Relaxed structures from a DFT study of these cases:
- Mg on Zn's site with added H near the interface of amorphous Al2O3 on amorphous InGaZn4O7
- Mg on Zn's site near the interface of amorphous Al2O3 on amorphous InGaZn4O7

They can include metastable forms and reference structures, such as a clean host or a free molecule. Learned potentials proposed many of the starting structures, and made any amorphous part.

A periodic cell (Al52Ga11HIn11MgO155Zn43, charge +1), relaxed in r2SCAN:
274
Lattice="11 0 0 0 11 0 0 0 25.5228" pbc="T T T"
O 2.169 0.314 0.018
Zn 3.555 4.395 0.036
Al 3.611 1.346 0.052
Zn 0.551 1.333 0.203
O 5.51 3.9 0.172
O 8.555 7.749 0.182
Al 10.685 4.581 0.366
Zn 2.259 6.959 0.378
Zn 10.518 7.9 0.425
Zn 5.09 8.631 0.387
Ga 6.651 0.505 0.492
O 7.002 9.733 0.59
In 7.553 5.822 0.654
O 3.209 8.836 0.795
Zn 8.611 2.327 1.415
O 3.001 5.594 1.455
O 6.016 7.195 1.46
O 3.941 1.873 1.711
O 10.421 1.583 1.844
O 6.865 1.381 2.102
O 7.743 4.006 2.076
O 0.883 7.604 2.108
In 7.756 8.465 2.127
In 5.672 3.201 2.248
O 10.852 4.485 2.168
Zn 4.465 6.505 2.405
Zn 1.37 5.708 2.601
O 8.73 6.636 2.603
Zn 2.369 8.907 2.622
Zn 10.722 10.916 2.786
O 9.54 9.395 2.962
Ga 3.048 0.962 3.066
O 1.668 10.684 3.063
Zn 0.343 2.783 3.182
O 4.853 4.867 3.385
Zn 10.476 7.697 3.518
In 8.962 4.833 3.634
O 3.796 7.906 3.63
O 6.962 9.596 3.674
Zn 6.289 0.564 3.778
O 2.165 2.437 3.839
O 4.382 10.948 3.821
O 5.418 2.445 4.325
Zn 5.264 8.941 4.432
O 1.969 5.473 4.482
Ga 8.669 10.067 4.604
O 10.21 3.38 4.739
In 3.425 3.844 4.738
O 10.295 0.201 4.798
Zn 5.773 5.727 4.853
O 0.915 8.391 4.86
O 9.934 6.326 5.08
Zn 2.598 7.334 5.083
Zn 1.047 10.35 5.179
O 7.675 0.518 5.338
O 7.573 4.964 5.273
O 6.369 7.362 5.578
Zn 4.317 0.518 5.703
In 0.381 4.852 5.775
O 8.912 8.695 5.815
Zn 9.464 1.644 5.904
Ga 8.154 6.898 5.912
In 6.515 3.107 5.98
O 2.462 0.264 6.188
O 4.811 4.507 6.178
O 5.115 9.775 6.186
In 10.747 7.99 6.611
O 1.881 3.613 6.653
O 3.292 7.736 6.839
Zn 6.692 10.781 6.88
Zn 1.531 1.678 7.008
O 5.454 1.489 7.066
O 8.159 2.573 7.146
Zn 5.374 8.187 7.252
O 0.583 6.2 7.44
Zn 2.799 9.606 7.424
O 0.777 9.54 7.464
O 10.699 1.551 7.571
O 8.757 6.947 7.744
Zn 4.696 5.168 7.966
Zn 2.351 6.812 8.228
O 6.771 9.633 8.42
Ga 2.006 3.848 8.53
O 5.654 6.765 8.513
Zn 4.229 1.175 8.573
Zn 9.726 2.926 8.56
Zn 0.074 10.9 8.63
Zn 6.977 2.209 8.692
O 6.108 4.038 8.766
O 2.565 2.12 8.876
Zn 7.396 5.779 8.862
O 3.862 10.293 8.905
Zn 10.283 5.759 8.968
O 3.134 5.15 9.12
In 8.374 8.575 9.194
O 8.787 4.519 9.324
O 0.409 4.027 9.402
O 9.55 10.2 9.672
H 6.079 4.103 9.753
O 2.358 7.759 9.842
O 5.692 1.352 9.934
O 8.55 2.065 10.029
Zn 5.713 10.232 10.081
O 1.182 10.993 10.25
O 10.428 7.15 10.305
O 7.55 7.136 10.445
Zn 5.546 7.3 10.393
In 2.858 9.63 10.69
Ga 8.582 0.408 10.817
In 2.143 1.713 10.989
Ga 8.413 3.671 11.098
Ga 1.094 7.289 11.059
Zn 3.47 5.107 11.242
O 4.776 8.852 11.241
O 6.569 3.871 11.343
O 7.225 10.346 11.32
Ga 5.387 2.391 11.417
Zn 0.403 4.417 11.377
Zn 10.798 10.007 11.422
O 3.714 3.18 11.475
O 3.513 0.337 11.812
O 9.587 4.931 11.83
Mg 8.993 6.935 11.766
O 4.958 6.144 11.919
O 1.71 5.776 12.025
O 1.222 8.84 12.04
O 9.802 0.472 12.164
O 0.733 2.691 12.165
O 9.428 8.684 12.621
Zn 6.453 5.299 12.787
O 8.435 2.637 12.857
Zn 4.744 7.849 12.982
Zn 7.779 9.605 13.024
O 5.641 1.599 13.142
Ga 10.186 2.012 13.147
Al 4.119 0.512 13.434
O 8.019 6.262 13.554
Zn 0.018 8.602 13.686
Zn 9.634 5.233 13.803
O 3.011 7.515 13.858
Al 1.985 6.064 14.006
Ga 7.116 2.415 14.117
Zn 4.314 3.255 14.094
O 6.357 8.324 14.093
Zn 1.586 2.669 14.15
O 2.724 4.42 14.202
O 0.184 6.659 14.166
O 3.206 1.65 14.309
O 6.191 4.072 14.328
O 4.234 9.959 14.333
O 0.228 1.218 14.388
O 10.483 3.683 14.394
O 7.218 10.646 14.596
O 1.249 9.604 14.843
Al 2.865 8.889 14.943
Al 7.588 7.309 14.954
Al 5.804 9.755 15.25
Al 0.375 10.987 15.551
O 7.808 1.893 15.758
O 9.09 7.798 15.814
O 1.765 5.993 15.929
O 9.716 10.407 15.945
Al 8.137 0.183 15.974
O 4.332 5.7 15.998
Al 0.129 6.722 16.006
Al 10.748 3.759 16.114
Al 2.93 4.463 16.129
Al 5.886 4.777 16.062
O 1.485 3.249 16.241
O 4.596 3.252 16.154
O 6.823 6.371 16.209
O 5.329 0.153 16.546
O 10.081 5.4 16.557
O 3.194 8.384 16.591
O 6.41 8.902 16.693
O 7.384 4.148 16.987
Al 9.735 8.956 16.969
O 0.898 0.532 17.058
Al 4.833 1.78 17.1
O 0.332 8.177 17.064
O 9.843 2.851 17.251
Al 3.534 6.499 17.42
Al 1.613 1.994 17.523
Al 7.95 2.52 17.535
Al 8.545 5.355 17.539
O 7.739 0.036 17.722
Al 6.433 7.457 17.792
Al 1.921 8.637 17.828
O 3.281 1.531 17.931
O 3.045 4.741 17.913
Al 6.086 10.248 17.975
O 6.157 2.325 18.205
O 5.047 6.533 18.43
O 7.795 6.602 18.558
O 2.435 7.195 18.636
O 9.469 9.426 18.666
O 2.214 10.029 18.831
O 1.091 2.94 18.916
O 8.773 1.907 19.116
Al 10.194 3.069 19.108
O 9.179 4.577 19.093
O 5.969 8.815 19.067
Al 8.939 0.143 19.246
Al 3.323 0.337 19.244
O 5.084 0.127 19.321
Al 2.5 4.184 19.47
Al 5.739 3.095 19.719
O 3.937 3.113 20.094
O 6.462 4.687 20.06
O 1.136 5.291 20.077
Al 5.198 5.927 20.087
O 0.725 8.403 20.146
Al 9.997 8.501 20.064
Al 8.189 5.618 20.155
O 10.671 0.248 20.262
Al 2.025 6.958 20.341
Al 1.181 10.137 20.418
O 9.332 6.991 20.474
O 3.572 5.584 20.641
Al 5.036 8.646 20.571
O 7.748 10.798 20.559
O 2.443 0.42 20.787
Al 6.097 0.343 20.854
O 10.535 3.026 20.947
O 3.305 8.342 20.987
O 5.895 2.065 21.149
O 5.856 7.16 21.192
Al 0.573 4.356 21.431
Al 10.741 1.424 21.672
O 9.52 9.184 21.653
O 5.298 9.985 21.667
Al 4.241 2.634 21.843
O 8.377 5.541 22.036
O 2.193 3.753 22.056
O 1.83 6.639 22.151
Al 9.027 7.291 22.199
Al 8.398 10.479 22.232
O 0.951 10.062 22.363
O 9.23 1.123 22.523
Al 3.286 5.336 22.512
Al 2.346 0.315 22.581
O 3.954 1.148 22.774
O 4.712 4.082 22.816
Al 2.97 8.071 22.759
O 1.06 1.61 22.948
O 6.835 0.319 23.015
O 10.795 4.8 22.981
O 7.631 7.935 23.014
Al 5.971 7.221 23.085
O 4.209 6.829 23.168
O 10.433 7.487 23.294
O 7.552 3.379 23.409
Al 8.962 4.574 23.352
Al 10.613 9.308 23.376
Al 5.066 10.572 23.391
O 3.254 9.848 23.503
Al 7.901 1.659 23.552
Al 0.821 6.353 23.671
Al 1.638 3.26 23.781
O 8.962 9.944 23.904
Al 6.037 4.216 23.997
O 2.28 5.091 24.1
O 5.754 8.867 24.107
O 6.529 5.88 24.217
O 1.939 7.862 24.242
Al 7.696 8.888 24.559
O 3.017 2.732 24.765
Al 2.119 9.568 25.023
O 5.043 0.417 25.093
O 0.397 3.163 25.128
O 9.075 4.73 25.143
O 0.294 9.538 25.096
O 8.034 1.479 25.28
O 0.348 6.145 25.448

A periodic cell (Al52Ga11HIn11MgO155Zn43, charge +1), relaxed in r2SCAN:
274
Lattice="11 0 0 0 11 0 0 0 25.5228" pbc="T T T"
O 2.176 0.313 0.005
Zn 3.57 4.39 0.042
Al 3.619 1.344 0.051
Zn 0.555 1.329 0.182
O 5.519 3.889 0.165
O 8.559 7.746 0.171
Al 10.68 4.577 0.347
Zn 2.261 6.946 0.345
Zn 10.517 7.899 0.425
Zn 5.093 8.631 0.374
Ga 6.644 0.495 0.514
O 7.002 9.724 0.577
In 7.557 5.814 0.652
O 3.209 8.83 0.779
Zn 8.615 2.306 1.411
O 2.991 5.598 1.438
O 6.012 7.194 1.435
O 3.962 1.856 1.712
O 10.426 1.561 1.821
O 6.874 1.361 2.122
O 7.763 3.989 2.055
O 10.851 4.469 2.142
O 0.874 7.6 2.095
In 7.748 8.451 2.116
In 5.709 3.193 2.26
Zn 4.457 6.522 2.38
Zn 1.355 5.697 2.574
O 8.707 6.608 2.581
Zn 2.369 8.885 2.6
Zn 10.695 10.894 2.756
O 9.544 9.359 2.957
O 1.674 10.674 3.034
Ga 3.064 0.95 3.06
Zn 0.336 2.769 3.163
O 4.855 4.867 3.306
Zn 10.475 7.666 3.508
In 8.954 4.81 3.628
O 3.799 7.916 3.625
O 6.962 9.601 3.644
O 2.159 2.413 3.825
Zn 6.303 0.642 3.868
O 4.392 10.983 3.876
O 5.509 2.526 4.372
O 1.95 5.457 4.448
Zn 5.289 8.953 4.423
Ga 8.653 10.02 4.6
O 10.205 3.362 4.709
In 3.435 3.833 4.661
O 10.293 0.171 4.775
Zn 5.758 5.715 4.792
O 0.925 8.396 4.856
O 9.96 6.317 5.048
Zn 2.595 7.298 5.055
Zn 1.069 10.351 5.059
O 7.579 5.001 5.27
O 7.685 0.451 5.355
O 6.35 7.356 5.52
In 0.381 4.816 5.75
Zn 4.27 0.429 5.769
O 8.899 8.655 5.828
Zn 9.435 1.574 5.903
Ga 8.129 6.854 5.887
O 4.651 4.664 6.092
O 2.396 0.167 6.222
In 6.452 3.234 6.171
O 5.165 9.723 6.226
In 10.756 7.951 6.576
O 1.826 3.551 6.66
O 3.223 7.731 6.831
Zn 6.691 10.805 6.921
O 5.391 1.45 7.034
Zn 1.505 1.628 7.018
O 8.208 2.476 7.142
Zn 5.247 8.046 7.138
O 0.578 6.154 7.429
Zn 2.704 9.567 7.483
O 10.696 1.459 7.612
O 8.723 6.864 7.72
O 0.725 9.368 7.674
Zn 4.686 5.107 7.979
O 6.251 4.029 8.217
Zn 2.324 6.788 8.239
Zn 9.707 2.888 8.523
Ga 1.978 3.825 8.515
O 5.608 6.774 8.51
Zn 4.227 1.195 8.559
O 6.91 9.836 8.566
Zn 0.023 10.841 8.674
Zn 6.99 2.318 8.76
Zn 7.306 5.628 8.825
O 2.563 2.113 8.902
Zn 10.267 5.725 8.941
O 3.83 10.304 8.908
O 3.119 5.117 9.118
In 8.388 8.492 9.076
O 8.799 4.491 9.345
O 0.4 3.999 9.415
O 9.492 10.124 9.796
O 5.683 1.392 9.941
O 2.439 7.701 9.886
Zn 5.659 10.253 10.005
O 8.558 2.059 10.059
O 10.444 7.126 10.276
O 1.161 10.978 10.276
O 7.549 7.144 10.419
Zn 5.554 7.311 10.373
In 2.855 9.615 10.695
Ga 8.641 0.427 10.836
In 2.138 1.712 10.985
Ga 1.101 7.266 11.041
Ga 8.43 3.696 11.096
Zn 3.467 5.151 11.2
O 4.836 8.906 11.228
O 6.607 3.936 11.332
Ga 5.396 2.534 11.351
Zn 0.411 4.411 11.373
Zn 10.817 9.991 11.449
O 3.705 3.222 11.53
O 7.124 10.626 11.602
Mg 8.997 6.919 11.72
O 3.479 0.323 11.813
O 9.607 4.944 11.847
O 4.947 6.182 11.918
O 1.709 5.774 12.04
O 1.231 8.808 12.04
H 6.637 0.308 12.123
O 9.798 0.435 12.235
O 0.733 2.684 12.174
O 9.452 8.651 12.612
Zn 6.46 5.33 12.758
O 8.446 2.628 12.851
O 5.716 1.535 13.031
Zn 4.759 7.878 12.968
Ga 10.196 2.022 13.168
Zn 7.909 9.549 13.183
Al 4.138 0.531 13.403
O 8.016 6.27 13.555
Zn 0.053 8.577 13.689
Zn 9.645 5.256 13.809
O 3.027 7.533 13.859
Zn 4.311 3.322 14.047
Al 2.004 6.078 14.008
Ga 7.12 2.432 14.102
Zn 1.609 2.67 14.149
O 6.371 8.344 14.096
O 2.707 4.43 14.217
O 0.205 6.658 14.198
O 3.269 1.698 14.277
O 6.173 4.069 14.301
O 4.245 9.983 14.321
O 0.257 1.235 14.402
O 10.468 3.688 14.401
O 7.221 10.66 14.61
O 1.258 9.62 14.832
Al 2.877 8.91 14.939
Al 7.573 7.298 14.963
Al 5.798 9.772 15.264
Al 0.38 10.991 15.554
O 7.803 1.908 15.749
O 9.059 7.819 15.811
O 9.715 10.417 15.933
Al 8.142 0.205 15.986
O 4.332 5.698 15.992
O 1.804 6.013 15.959
Al 0.17 6.714 16.035
O 4.599 3.259 16.148
Al 10.748 3.757 16.115
Al 2.942 4.451 16.138
Al 5.881 4.774 16.061
O 1.487 3.248 16.243
O 6.8 6.373 16.207
O 5.333 0.163 16.546
O 10.098 5.408 16.567
O 3.197 8.411 16.587
O 6.399 8.91 16.697
O 7.394 4.158 16.97
Al 9.728 8.962 16.961
O 0.899 0.53 17.064
Al 4.835 1.79 17.095
O 0.331 8.193 17.053
O 9.841 2.852 17.25
Al 3.518 6.498 17.406
Al 1.613 1.994 17.53
Al 7.95 2.533 17.536
Al 8.553 5.359 17.542
O 7.741 0.045 17.723
Al 6.423 7.461 17.791
Al 1.924 8.653 17.827
O 3.284 1.534 17.926
O 3.053 4.733 17.919
Al 6.087 10.256 17.983
O 6.16 2.339 18.196
O 5.032 6.543 18.424
O 7.79 6.605 18.549
O 2.422 7.197 18.622
O 9.47 9.434 18.657
O 2.223 10.038 18.833
O 1.088 2.941 18.918
O 8.771 1.914 19.115
Al 10.194 3.071 19.113
O 9.174 4.579 19.092
O 5.97 8.819 19.068
Al 8.944 0.15 19.249
Al 3.331 0.348 19.249
O 5.092 0.14 19.323
Al 2.504 4.187 19.479
Al 5.739 3.096 19.717
O 6.456 4.691 20.047
O 3.937 3.104 20.094
O 1.13 5.293 20.068
Al 5.19 5.928 20.076
O 0.724 8.411 20.134
Al 9.995 8.507 20.056
Al 8.181 5.623 20.151
O 10.672 0.256 20.257
Al 2.018 6.961 20.331
Al 1.182 10.144 20.417
O 9.329 6.996 20.462
O 3.566 5.578 20.631
Al 5.034 8.644 20.568
O 7.751 10.799 20.554
O 2.444 0.427 20.787
Al 6.103 0.346 20.87
O 10.532 3.029 20.948
O 3.302 8.338 20.975
O 5.902 2.071 21.147
O 5.852 7.157 21.183
Al 0.57 4.363 21.427
O 9.521 9.188 21.643
Al 10.742 1.427 21.674
O 5.29 9.984 21.661
Al 4.249 2.632 21.842
O 2.187 3.758 22.048
O 8.371 5.544 22.023
O 1.827 6.638 22.14
Al 9.026 7.295 22.189
Al 8.401 10.479 22.227
O 0.95 10.066 22.355
O 9.231 1.123 22.523
Al 3.283 5.336 22.508
Al 2.35 0.317 22.58
Al 2.968 8.071 22.748
O 3.959 1.148 22.773
O 4.711 4.083 22.81
O 1.065 1.611 22.945
O 6.832 0.321 22.992
O 10.787 4.813 22.968
O 7.629 7.937 23.002
Al 5.97 7.218 23.079
O 4.206 6.83 23.158
Al 8.954 4.576 23.339
O 10.431 7.492 23.281
O 7.551 3.376 23.397
Al 10.613 9.31 23.372
Al 5.066 10.565 23.389
O 3.253 9.847 23.492
Al 7.896 1.656 23.551
Al 0.812 6.354 23.658
Al 1.646 3.262 23.778
O 8.961 9.945 23.897
Al 6.038 4.214 23.993
O 2.28 5.091 24.094
O 5.752 8.866 24.093
O 6.53 5.879 24.206
O 1.932 7.866 24.226
Al 7.698 8.885 24.552
O 3.02 2.733 24.768
Al 2.119 9.567 25.014
O 5.047 0.409 25.089
O 0.394 3.16 25.108
O 9.072 4.731 25.125
O 0.294 9.541 25.09
O 8.015 1.47 25.278
O 0.343 6.144 25.433

A periodic cell (Al52Ga11HIn11MgO155Zn43, charge +1), relaxed in r2SCAN:
274
Lattice="11 0 0 0 11 0 0 0 25.5228" pbc="T T T"
O 2.192 0.315 0.016
Al 3.632 1.35 0.039
Zn 3.581 4.383 0.044
Zn 0.564 1.323 0.191
O 5.529 3.887 0.167
O 8.571 7.753 0.187
Al 10.694 4.578 0.345
Zn 2.294 6.931 0.323
Zn 10.533 7.899 0.419
Zn 5.099 8.639 0.378
Ga 6.657 0.502 0.512
In 7.569 5.821 0.65
O 7.016 9.731 0.593
O 3.215 8.825 0.784
Zn 8.623 2.321 1.411
O 3 5.593 1.444
O 6.022 7.199 1.438
O 3.965 1.882 1.697
O 10.425 1.563 1.828
O 6.884 1.365 2.125
O 7.764 3.999 2.057
O 10.855 4.477 2.137
O 0.859 7.608 2.094
In 7.744 8.454 2.136
In 5.714 3.199 2.266
Zn 4.468 6.521 2.378
Zn 1.352 5.712 2.564
O 8.716 6.615 2.595
Zn 2.357 8.883 2.601
Zn 10.661 10.902 2.775
Ga 3.051 0.96 3.021
O 9.525 9.357 3.011
O 1.657 10.685 3.014
Zn 0.328 2.789 3.162
O 4.881 4.882 3.323
Zn 10.471 7.659 3.505
In 8.934 4.821 3.643
O 3.791 7.906 3.62
O 6.949 9.57 3.693
O 2.156 2.421 3.806
O 4.386 10.987 3.822
Zn 6.31 0.622 3.851
O 5.5 2.508 4.371
O 1.932 5.472 4.446
Zn 5.242 8.964 4.441
In 3.42 3.855 4.635
O 10.197 3.391 4.703
Ga 8.643 10.003 4.658
O 10.278 0.168 4.802
Zn 5.749 5.758 4.835
O 0.957 8.415 4.835
Zn 1.088 10.379 5.027
O 9.938 6.359 5.084
Zn 2.627 7.292 5.081
O 7.566 5.013 5.287
O 7.653 0.433 5.387
O 6.366 7.383 5.606
Zn 4.248 0.527 5.691
In 0.364 4.836 5.756
Zn 9.421 1.557 5.943
Ga 8.143 6.854 5.945
O 8.91 8.683 5.95
O 4.631 4.665 6.072
O 2.394 0.203 6.187
In 6.44 3.228 6.165
O 4.98 9.735 6.215
In 10.818 8.009 6.563
O 1.802 3.572 6.661
O 3.264 7.662 6.861
Zn 6.572 10.793 6.893
O 5.356 1.453 7.025
Zn 1.496 1.643 7
O 8.205 2.501 7.152
Zn 5.35 8.113 7.244
O 0.519 6.18 7.44
Zn 2.857 9.575 7.394
O 10.694 1.453 7.603
O 0.864 9.323 7.715
O 8.614 6.829 7.808
Zn 4.606 5.073 7.952
O 6.184 4.004 8.191
Zn 2.252 6.784 8.227
O 6.683 9.59 8.399
Ga 1.937 3.807 8.524
Zn 4.224 1.185 8.585
Zn 9.696 2.882 8.552
O 5.546 6.721 8.6
Zn 0.09 10.826 8.632
Zn 6.985 2.348 8.783
Zn 7.202 5.593 8.821
O 2.536 2.095 8.89
O 3.84 10.294 8.941
Zn 10.197 5.734 8.95
In 8.352 8.572 8.993
O 3.067 5.102 9.126
O 0.331 3.984 9.384
O 8.713 4.526 9.386
O 9.509 10.149 9.647
O 5.699 1.37 9.927
O 2.604 7.628 9.928
O 8.553 2.06 10.06
Zn 5.696 10.216 10.081
Zn 4.651 7.214 10.204
O 10.535 7.086 10.305
O 1.143 10.97 10.289
O 7.638 7.286 10.544
In 2.83 9.665 10.714
Ga 8.56 0.379 10.787
In 2.127 1.692 10.99
H 6.906 7.769 10.957
Ga 8.403 3.68 11.121
Ga 1.19 7.226 11.061
O 4.772 8.839 11.245
O 7.197 10.339 11.335
Ga 5.423 2.43 11.399
O 6.577 3.893 11.354
Zn 0.376 4.396 11.352
Zn 3.449 4.987 11.368
Zn 10.754 9.946 11.408
O 3.71 3.114 11.504
O 3.492 0.329 11.841
Mg 9.134 6.938 11.8
O 9.595 4.935 11.851
O 4.904 6.144 11.904
O 1.244 8.802 11.994
O 1.714 5.72 12.053
O 9.765 0.435 12.157
O 0.724 2.68 12.158
O 9.482 8.697 12.635
Zn 6.446 5.318 12.752
O 8.459 2.65 12.88
Zn 4.779 7.847 12.986
Zn 7.848 9.654 13.034
O 5.647 1.617 13.144
Ga 10.191 1.976 13.125
Al 4.131 0.522 13.444
O 8.03 6.269 13.543
Zn 0.083 8.601 13.686
Zn 9.606 5.186 13.823
O 3.022 7.51 13.854
Al 1.994 6.055 14.023
Ga 7.123 2.432 14.12
Zn 4.335 3.237 14.108
O 6.385 8.332 14.085
Zn 1.591 2.668 14.15
O 2.749 4.413 14.203
O 0.195 6.663 14.156
O 3.212 1.643 14.338
O 6.203 4.094 14.323
O 4.26 9.959 14.332
O 0.242 1.201 14.365
O 10.523 3.681 14.404
O 7.246 10.654 14.598
O 1.288 9.614 14.834
Al 7.606 7.311 14.949
Al 2.898 8.885 14.942
Al 5.831 9.76 15.245
Al 0.397 10.986 15.545
O 7.819 1.902 15.76
O 9.111 7.796 15.811
O 1.764 5.982 15.924
O 9.736 10.409 15.939
Al 8.162 0.195 15.976
O 4.342 5.704 15.997
Al 0.129 6.728 15.994
Al 10.775 3.768 16.123
Al 2.948 4.46 16.132
Al 5.901 4.786 16.057
O 1.508 3.246 16.246
O 4.619 3.256 16.159
O 6.833 6.38 16.203
O 5.352 0.157 16.543
O 10.093 5.405 16.559
O 3.214 8.378 16.59
O 6.433 8.907 16.689
O 7.399 4.157 16.985
Al 9.751 8.959 16.965
O 0.913 0.535 17.052
Al 4.854 1.781 17.099
O 0.351 8.183 17.05
O 9.861 2.858 17.252
Al 3.554 6.5 17.424
Al 1.634 1.992 17.524
Al 7.966 2.53 17.535
Al 8.563 5.356 17.543
O 7.761 0.037 17.72
Al 6.45 7.46 17.787
Al 1.936 8.637 17.823
O 3.301 1.529 17.93
O 3.062 4.742 17.914
Al 6.107 10.251 17.972
O 6.176 2.328 18.204
O 5.064 6.536 18.43
O 7.811 6.605 18.555
O 2.448 7.194 18.631
O 9.487 9.428 18.661
O 2.23 10.03 18.824
O 1.108 2.938 18.917
O 8.79 1.909 19.113
Al 10.21 3.069 19.108
O 9.193 4.578 19.095
O 5.986 8.816 19.062
Al 8.957 0.145 19.243
Al 3.344 0.334 19.24
O 5.104 0.128 19.318
Al 2.516 4.184 19.471
Al 5.755 3.097 19.717
O 3.953 3.114 20.093
O 6.476 4.689 20.056
O 1.149 5.291 20.07
Al 5.213 5.928 20.086
O 0.739 8.405 20.139
Al 10.011 8.503 20.062
Al 8.202 5.621 20.153
O 10.687 0.25 20.258
Al 2.037 6.958 20.335
Al 1.196 10.138 20.413
O 9.347 6.993 20.471
O 3.586 5.585 20.638
Al 5.051 8.646 20.565
O 7.765 10.799 20.555
O 2.463 0.417 20.782
Al 6.115 0.345 20.856
O 10.549 3.026 20.946
O 3.32 8.342 20.978
O 5.912 2.067 21.146
O 5.87 7.162 21.19
Al 0.586 4.359 21.425
O 9.533 9.187 21.648
Al 10.755 1.424 21.67
O 5.311 9.985 21.662
Al 4.261 2.634 21.841
O 8.383 5.545 22.03
O 2.203 3.759 22.052
O 1.843 6.64 22.143
Al 9.037 7.295 22.195
Al 8.412 10.481 22.229
O 0.967 10.062 22.356
O 9.245 1.124 22.524
Al 3.3 5.338 22.51
Al 2.364 0.315 22.575
Al 2.982 8.076 22.748
O 3.971 1.149 22.772
O 4.726 4.085 22.811
O 1.079 1.608 22.94
O 6.848 0.321 23.003
O 10.804 4.808 22.969
O 7.644 7.936 23.015
Al 5.984 7.223 23.085
O 4.22 6.836 23.165
Al 8.97 4.574 23.34
O 10.442 7.492 23.287
O 7.565 3.376 23.4
Al 10.627 9.312 23.372
Al 5.083 10.57 23.387
O 3.269 9.85 23.497
Al 7.912 1.657 23.553
Al 0.825 6.354 23.656
Al 1.654 3.26 23.775
O 8.975 9.947 23.901
Al 6.051 4.215 23.995
O 2.296 5.096 24.098
O 5.769 8.871 24.102
O 6.539 5.88 24.213
O 1.943 7.871 24.225
Al 7.712 8.889 24.562
O 3.031 2.734 24.756
Al 2.131 9.57 25.017
O 5.061 0.412 25.091
O 0.405 3.155 25.111
O 9.085 4.734 25.126
O 0.306 9.548 25.091
O 8.031 1.476 25.281
O 0.361 6.143 25.432
